Relaxed structures from a DFT study of W on Si's site in GeSi3 (P-4m2)

They can include metastable forms and reference structures, such as a clean host or a free molecule. Learned potentials proposed many of the starting structures, and made any amorphous part.

A periodic cell (Ge12Si35W, net moment 2 μB), relaxed in HSE06:
48
Lattice="-3.8855 -7.7711 -5.4926 3.8855 -7.7711 5.4926 -7.7711 3.8855 5.4926" pbc="T T T"
Si -5.853 -5.833 -2.749
W -1.943 -5.816 -2.717
Si -1.947 -11.664 -1.416
Si -5.829 -7.768 -1.407
Si -1.946 -7.846 -1.351
Si -5.826 -3.89 -1.416
Si -1.944 -3.796 -1.342
Ge -3.881 -11.656 0.002
Ge -3.91 -7.783 0.03
Ge -7.764 -3.902 -0.018
Ge -3.908 -3.875 0.03
Si -0.058 -13.601 1.368
Si -3.902 -9.729 1.418
Si -0.001 -9.724 1.406
Si -7.764 -5.832 1.39
Si -3.884 -5.829 1.409
Si 0.002 -5.824 1.395
Si -7.717 -1.939 1.364
Si -3.88 -1.931 1.417
Si 0.008 -1.927 1.413
Si -1.945 -9.716 2.745
Si -9.705 -5.838 2.731
Si -5.83 -5.826 2.746
Si -1.933 -5.82 2.741
Si -5.841 -9.724 2.757
Si -5.811 -1.938 2.761
Si -1.929 -1.938 2.754
Si -5.836 -11.665 4.089
Si -5.829 -7.771 4.08
Si -1.932 -7.767 4.069
Si 1.928 -7.763 4.082
Si -5.823 -3.887 4.088
Si -1.934 -3.884 4.085
Si -5.829 0.007 4.086
Ge -7.776 -7.751 5.472
Ge -3.874 -7.751 5.47
Ge -0.006 -7.773 5.496
Ge 3.872 -7.791 5.476
Ge -7.753 -3.896 5.51
Ge -3.879 -3.886 5.488
Ge -7.75 0.021 5.509
Ge -3.885 -0.001 5.488
Si -3.887 -5.826 6.885
Si -0.016 -5.83 6.888
Si -3.888 -1.945 6.887
Si -5.83 -5.813 8.222
Si -1.952 -5.829 8.236
Si -5.831 -1.942 8.231

A periodic cell (Ge12Si35W, charge -1, net moment 1 μB), relaxed in HSE06:
48
Lattice="-3.8855 -7.7711 -5.4926 3.8855 -7.7711 5.4926 -7.7711 3.8855 5.4926" pbc="T T T"
Si -5.854 -5.836 -2.747
W -1.964 -5.808 -2.724
Si -1.946 -11.652 -1.421
Si -5.816 -7.764 -1.392
Si -1.936 -7.815 -1.383
Si -5.815 -3.896 -1.413
Si -1.933 -3.813 -1.37
Ge -3.879 -11.656 0.006
Ge -3.881 -7.79 0.035
Ge 0.002 -7.79 0.018
Ge -7.753 -3.882 -0.018
Ge -3.887 -3.871 0.031
Ge 0.007 -3.854 0.02
Si -0.06 -13.607 1.383
Si -3.9 -9.731 1.428
Si 0.003 -9.733 1.399
Si -7.768 -5.822 1.386
Si -3.887 -5.826 1.408
Si 0.004 -5.822 1.384
Si -7.744 -1.943 1.401
Si -3.887 -1.931 1.426
Si 0.008 -1.92 1.413
Si -1.935 -9.723 2.746
Si -9.707 -5.826 2.733
Si -5.831 -5.825 2.745
Si -1.928 -5.817 2.736
Si 1.934 -5.825 2.738
Si -5.841 -9.729 2.759
Si -5.821 -1.933 2.766
Si -1.928 -1.93 2.759
Si -5.834 -11.67 4.092
Si -5.829 -7.77 4.08
Si -1.928 -7.764 4.061
Si 1.936 -7.771 4.073
Si -5.834 -3.886 4.092
Si -1.935 -3.882 4.087
Si -5.837 0.008 4.094
Ge -7.78 -7.767 5.47
Ge -3.865 -7.779 5.467
Ge 0 -7.776 5.493
Ge 3.871 -7.782 5.475
Ge -3.886 -3.89 5.489
Ge -3.885 0.003 5.49
Si -3.893 -5.841 6.874
Si -0.02 -5.835 6.891
Si -3.888 -1.946 6.886
Si -5.83 -5.819 8.219
Si -1.961 -5.831 8.234

A periodic cell (Ge12Si35W, charge -2), relaxed in HSE06:
48
Lattice="-3.8855 -7.7711 -5.4926 3.8855 -7.7711 5.4926 -7.7711 3.8855 5.4926" pbc="T T T"
Si -5.856 -5.839 -2.778
W -1.981 -5.812 -2.77
Si -1.949 -9.685 -2.741
Si -1.96 -11.642 -1.441
Si -5.824 -7.758 -1.403
Si -1.943 -7.745 -1.394
Si -5.82 -3.908 -1.43
Si -1.941 -3.887 -1.38
Ge -0.031 -11.653 -0.03
Ge -3.883 -7.786 0.025
Ge -0.015 -7.794 0.015
Ge -7.755 -3.882 -0.024
Ge -3.889 -3.869 0.019
Ge -0.006 -3.85 0.013
Si -0.056 -13.615 1.355
Si -3.916 -9.727 1.42
Si 0 -9.739 1.395
Si -7.787 -5.817 1.387
Si -3.904 -5.822 1.4
Si -0.002 -5.819 1.371
Si -7.777 -1.944 1.392
Si -3.896 -1.932 1.421
Si 0.01 -1.919 1.405
Si -1.945 -9.726 2.738
Si 1.925 -9.736 2.748
Si -5.844 -5.823 2.742
Si -1.937 -5.814 2.721
Si 1.917 -5.825 2.739
Si -5.837 -1.929 2.744
Si -1.934 -1.926 2.749
Si -5.854 -9.729 2.761
Si -1.94 -7.758 4.048
Si -5.845 -11.673 4.091
Si -5.842 -7.766 4.08
Si 1.924 -7.782 4.051
Si -5.851 -3.879 4.084
Si -1.949 -3.88 4.081
Si -5.85 0.006 4.086
Ge -3.871 -7.778 5.464
Ge -0.008 -7.776 5.484
Ge 3.851 -7.793 5.462
Ge -3.904 -3.893 5.488
Ge -0.003 -3.885 5.492
Ge -3.895 0.009 5.484
Si -3.92 -5.843 6.875
Si -0.036 -5.836 6.886
Si -3.904 -1.943 6.883
Si -1.98 -5.83 8.227

A periodic cell (Ge12Si35W, charge +2), relaxed in HSE06:
48
Lattice="-3.8855 -7.7711 -5.4926 3.8855 -7.7711 5.4926 -7.7711 3.8855 5.4926" pbc="T T T"
Si -3.445 -5.837 -3.758
Si -5.668 -5.844 -2.751
Si -2.155 -7.934 -1.479
Si -2.139 -3.716 -1.453
Si -5.842 -7.775 -1.424
Si -5.807 -3.894 -1.447
Si -1.893 -11.727 -1.324
Ge -7.757 -3.961 -0.076
Ge -3.872 -11.67 0.012
Ge -3.976 -7.806 0.067
Ge -3.973 -3.864 0.063
Ge -11.568 -3.826 0.113
Si -7.848 -1.938 1.207
Si -3.89 -9.753 1.435
Si -0.023 -9.685 1.358
Si -7.779 -5.848 1.381
Si -3.892 -5.832 1.41
Si -0.017 -5.819 1.397
Si -0.091 -1.978 1.355
Si -3.983 -1.912 1.419
Si -1.932 -9.7 2.744
Si -9.749 -5.984 2.672
Si -5.849 -5.835 2.737
Si -1.946 -5.809 2.74
Si -5.834 -9.72 2.762
Si -2.009 -1.96 2.756
Si -5.956 -1.94 2.789
W -9.065 -1.939 3.264
Si -5.84 -11.661 4.088
Si -5.832 -7.773 4.091
Si -1.893 -7.752 4.062
Si -5.829 -3.903 4.082
Si -1.938 -3.89 4.1
Si -5.83 0.024 4.069
Si 1.997 -7.701 4.18
Ge -3.851 -7.69 5.417
Ge -7.819 -3.814 5.394
Ge -7.808 -0.064 5.387
Ge 0.013 -7.757 5.504
Ge -3.883 -3.88 5.491
Ge -3.891 -0.017 5.481
Ge -7.679 -7.842 5.604
Si -3.836 -5.816 6.888
Si 0.106 -5.829 6.905
Si -3.877 -1.947 6.892
Si -1.878 -5.82 8.223
Si -5.809 -5.672 8.177
Si -5.816 -1.944 8.231

A periodic cell (Ge12Si35W, charge +1, net moment 1 μB), relaxed in HSE06:
48
Lattice="-3.8855 -7.7711 -5.4926 3.8855 -7.7711 5.4926 -7.7711 3.8855 5.4926" pbc="T T T"
Si -3.654 -5.853 -3.874
Si -5.751 -5.837 -2.732
Si -1.913 -11.724 -1.36
Si -2.172 -7.96 -1.429
Si -5.843 -7.778 -1.403
Si -5.814 -3.885 -1.419
Si -2.091 -3.709 -1.389
Ge -3.874 -11.669 0.016
Ge -7.753 -3.905 -0.027
Ge -3.986 -7.812 0.098
Ge -11.6 -3.853 0.064
Ge -3.951 -3.865 0.073
Si -0.028 -9.678 1.343
Si -7.694 -1.944 1.341
Si -7.747 -5.836 1.376
Si -3.883 -5.832 1.426
Si -0.022 -5.805 1.369
Si -0.013 -1.959 1.376
Si -3.85 -1.912 1.423
Si -3.903 -9.76 1.456
Si -9.703 -5.951 2.68
Si -1.933 -5.818 2.745
Si -5.787 -1.927 2.735
Si -5.843 -9.728 2.778
Si -1.93 -9.697 2.751
Si -5.835 -5.836 2.753
Si -1.914 -1.956 2.764
W -9.357 -1.955 3.105
Si -5.826 -11.662 4.105
Si -5.817 -7.776 4.101
Si -1.906 -7.756 4.083
Si 1.982 -7.724 4.128
Si -5.815 -3.877 4.056
Si -1.932 -3.892 4.101
Si -5.82 0.011 4.061
Ge -7.82 -3.809 5.371
Ge -7.792 -0.007 5.399
Ge 0.027 -7.763 5.498
Ge -3.857 -7.747 5.468
Ge -3.888 -3.883 5.491
Ge -3.898 -0.012 5.487
Ge -7.711 -7.817 5.559
Si -3.85 -5.826 6.88
Si 0.058 -5.833 6.904
Si -3.877 -1.948 6.89
Si -1.907 -5.816 8.237
Si -5.826 -5.722 8.171
Si -5.828 -1.951 8.212

A periodic cell (Ge12Si35W, net moment 2 μB), relaxed in DD-RSH-CAM:
48
Lattice="-3.8855 -7.7711 -5.4926 3.8855 -7.7711 5.4926 -7.7711 3.8855 5.4926" pbc="T T T"
Si -5.851 -5.836 -2.752
W -1.945 -5.815 -2.707
Si -1.949 -11.661 -1.421
Si -5.826 -7.769 -1.411
Si -1.945 -7.845 -1.359
Si -5.829 -3.892 -1.425
Si -1.94 -3.798 -1.348
Ge -3.884 -11.657 0.003
Ge -7.769 -7.769 -0.003
Ge -3.905 -7.784 0.028
Ge 0.013 -7.783 0.019
Ge -7.768 -3.894 -0.018
Ge -3.907 -3.872 0.021
Si -0.05 -13.607 1.377
Si -3.901 -9.73 1.424
Si -0.001 -9.728 1.411
Si -7.754 -5.825 1.393
Si -3.879 -5.825 1.405
Si -0.001 -5.82 1.392
Si -7.725 -1.941 1.377
Si -3.882 -1.934 1.425
Si 0.008 -1.923 1.422
Si -1.944 -9.709 2.748
Si -9.699 -5.835 2.725
Si -5.821 -5.832 2.746
Si -1.932 -5.817 2.739
Si 1.933 -5.826 2.736
Si -5.844 -9.722 2.754
Si -5.817 -1.938 2.762
Si -1.931 -1.942 2.757
Si -5.838 -11.661 4.083
Si -5.831 -7.774 4.08
Si -1.929 -7.758 4.069
Si 1.935 -7.765 4.071
Si -5.83 -3.891 4.081
Si -1.942 -3.886 4.087
Si -5.827 0.009 4.08
Ge -7.78 -7.758 5.477
Ge -3.875 -7.762 5.472
Ge 0.002 -7.776 5.496
Ge 3.874 -7.792 5.477
Ge -3.889 -3.888 5.493
Ge -7.748 0.027 5.509
Si -3.884 -5.834 6.886
Si -0.017 -5.832 6.892
Si -3.893 -1.943 6.891
Si -5.827 -5.817 8.219
Si -1.952 -5.826 8.236

A periodic cell (Ge12Si35W, charge -1, net moment 1 μB), relaxed in DD-RSH-CAM:
48
Lattice="-3.8855 -7.7711 -5.4926 3.8855 -7.7711 5.4926 -7.7711 3.8855 5.4926" pbc="T T T"
Si -5.852 -5.836 -2.747
W -1.968 -5.806 -2.717
Si -1.945 -11.652 -1.426
Si -5.815 -7.764 -1.398
Si -1.935 -7.814 -1.39
Si -5.815 -3.896 -1.419
Si -1.932 -3.811 -1.375
Ge -3.878 -11.656 0.007
Ge -3.879 -7.789 0.035
Ge 0.002 -7.79 0.018
Ge -7.753 -3.88 -0.017
Ge -3.887 -3.872 0.03
Ge 0.009 -3.852 0.019
Si -0.056 -13.607 1.39
Si -3.901 -9.73 1.433
Si 0.001 -9.733 1.404
Si -7.767 -5.821 1.389
Si -3.886 -5.825 1.413
Si 0.005 -5.821 1.388
Si -7.753 -1.944 1.411
Si -3.889 -1.933 1.432
Si 0.007 -1.919 1.42
Si -1.936 -9.722 2.746
Si -9.706 -5.826 2.731
Si -5.831 -5.826 2.744
Si -1.927 -5.817 2.736
Si 1.934 -5.825 2.738
Si -5.843 -9.729 2.759
Si -5.825 -1.933 2.766
Si -1.93 -1.93 2.759
Si -5.833 -11.67 4.086
Si -5.829 -7.77 4.074
Si -1.928 -7.763 4.056
Si 1.937 -7.771 4.068
Si -5.834 -3.887 4.086
Si -1.934 -3.882 4.083
Si -5.836 0.009 4.086
Ge -7.779 -7.768 5.471
Ge -3.866 -7.782 5.469
Ge 0 -7.778 5.493
Ge 3.873 -7.783 5.476
Ge -3.886 -3.891 5.489
Ge -3.885 0.003 5.489
Si -3.892 -5.842 6.878
Si -0.019 -5.836 6.896
Si -3.889 -1.946 6.89
Si -5.829 -5.819 8.217
Si -1.96 -5.83 8.233

A periodic cell (Ge12Si35W, charge -2), relaxed in DD-RSH-CAM:
48
Lattice="-3.8855 -7.7711 -5.4926 3.8855 -7.7711 5.4926 -7.7711 3.8855 5.4926" pbc="T T T"
Si -5.852 -5.838 -2.765
W -2.002 -5.808 -2.786
Si -1.947 -9.669 -2.742
Si -1.961 -11.635 -1.451
Si -5.82 -7.763 -1.405
Si -1.938 -7.728 -1.396
Si -5.822 -3.9 -1.432
Si -1.931 -3.901 -1.379
Ge -3.883 -11.655 -0.001
Ge -0.03 -11.648 -0.032
Ge -3.877 -7.783 0.026
Ge -0.012 -7.797 0.019
Ge -7.759 -3.88 -0.021
Ge -3.885 -3.87 0.015
Ge 0.005 -3.842 0.015
Si -0.069 -13.622 1.34
Si -3.921 -9.729 1.424
Si 0 -9.743 1.406
Si -7.785 -5.817 1.392
Si -3.9 -5.818 1.403
Si -0.006 -5.816 1.371
Si -7.787 -1.943 1.403
Si -3.903 -1.933 1.426
Si 0.005 -1.915 1.418
Si 1.933 -9.754 2.747
Si -1.949 -9.721 2.738
Si -5.84 -5.826 2.741
Si -1.935 -5.813 2.723
Si 1.911 -5.825 2.739
Si -5.86 -9.729 2.758
Si -5.843 -1.931 2.751
Si -1.94 -1.93 2.753
Si -1.939 -7.755 4.046
Si 1.919 -7.791 4.039
Si -5.844 -11.67 4.084
Si -5.843 -7.769 4.074
Si -5.849 -3.885 4.081
Si -1.949 -3.883 4.082
Si -5.844 0.01 4.079
Ge -3.874 -7.779 5.467
Ge -0.006 -7.778 5.484
Ge 3.85 -7.806 5.453
Ge -3.903 -3.897 5.491
Ge -3.893 0.012 5.484
Si -3.913 -5.846 6.881
Si -0.027 -5.837 6.889
Si -3.91 -1.942 6.883
Si -1.97 -5.827 8.226

A periodic cell (Ge12Si35W, charge +2), relaxed in DD-RSH-CAM:
48
Lattice="-3.8855 -7.7711 -5.4926 3.8855 -7.7711 5.4926 -7.7711 3.8855 5.4926" pbc="T T T"
Si -3.431 -5.838 -3.746
Si -5.658 -5.845 -2.757
Si -2.156 -7.934 -1.49
Si -5.805 -3.896 -1.456
Si -2.139 -3.716 -1.463
Si -5.841 -7.773 -1.432
Si -1.891 -11.729 -1.326
Ge -7.755 -3.96 -0.078
Ge -3.871 -11.671 0.013
Ge -3.974 -7.807 0.066
Ge -3.971 -3.863 0.062
Ge -11.568 -3.821 0.119
Si -7.857 -1.939 1.213
Si -3.89 -9.753 1.443
Si -0.021 -9.685 1.361
Si -7.78 -5.846 1.387
Si -3.892 -5.832 1.415
Si -0.018 -5.818 1.399
Si -0.093 -1.979 1.359
Si -3.988 -1.911 1.428
Si -1.929 -9.7 2.744
Si -9.751 -5.988 2.67
Si -5.85 -5.835 2.738
Si -1.946 -5.808 2.739
Si -5.835 -9.721 2.764
Si -2.011 -1.96 2.756
Si -5.964 -1.94 2.788
W -9.062 -1.94 3.272
Si -5.843 -11.662 4.085
Si -5.834 -7.772 4.089
Si -1.891 -7.751 4.056
Si -5.832 -3.902 4.078
Si -1.937 -3.89 4.096
Si -5.831 0.025 4.063
Si 1.999 -7.699 4.178
Ge -3.85 -7.692 5.417
Ge -7.824 -3.815 5.392
Ge -7.812 -0.062 5.383
Ge 0.013 -7.757 5.505
Ge -3.884 -3.88 5.491
Ge -3.89 -0.016 5.48
Ge -7.68 -7.849 5.61
Si -3.835 -5.817 6.894
Si 0.11 -5.829 6.911
Si -3.877 -1.947 6.897
Si -1.875 -5.819 8.223
Si -5.809 -5.668 8.176
Si -5.818 -1.944 8.229

A periodic cell (Ge12Si35W, charge +1, net moment 1 μB), relaxed in DD-RSH-CAM:
48
Lattice="-3.8855 -7.7711 -5.4926 3.8855 -7.7711 5.4926 -7.7711 3.8855 5.4926" pbc="T T T"
Si -3.639 -5.852 -3.859
Si -5.744 -5.837 -2.738
Si -1.911 -11.726 -1.364
Si -2.174 -7.962 -1.438
Si -5.841 -7.776 -1.411
Si -5.814 -3.887 -1.428
Si -2.094 -3.709 -1.4
Ge -3.874 -11.669 0.017
Ge -7.752 -3.905 -0.029
Ge -3.986 -7.813 0.099
Ge -3.953 -3.865 0.072
Ge -11.6 -3.847 0.069
Si -0.028 -9.677 1.346
Si -7.704 -1.944 1.346
Si -7.744 -5.835 1.379
Si -3.882 -5.831 1.431
Si -0.024 -5.804 1.37
Si -0.013 -1.959 1.381
Si -3.853 -1.912 1.432
Si -3.904 -9.762 1.464
Si -9.702 -5.955 2.678
Si -1.932 -5.817 2.745
Si -5.794 -1.926 2.734
Si -5.845 -9.728 2.781
Si -1.928 -9.697 2.75
Si -5.835 -5.836 2.755
Si -1.914 -1.956 2.764
W -9.349 -1.957 3.115
Si -5.828 -11.663 4.102
Si -5.819 -7.776 4.098
Si -1.905 -7.756 4.077
Si 1.983 -7.724 4.125
Si -5.818 -3.876 4.052
Si -1.932 -3.892 4.096
Si -5.821 0.012 4.055
Ge -7.825 -3.809 5.368
Ge -7.795 -0.005 5.395
Ge 0.027 -7.764 5.499
Ge -3.857 -7.747 5.467
Ge -3.889 -3.884 5.491
Ge -3.897 -0.012 5.486
Ge -7.712 -7.821 5.564
Si -3.849 -5.827 6.885
Si 0.061 -5.833 6.91
Si -3.877 -1.947 6.894
Si -1.905 -5.815 8.236
Si -5.825 -5.719 8.169
Si -5.83 -1.952 8.21
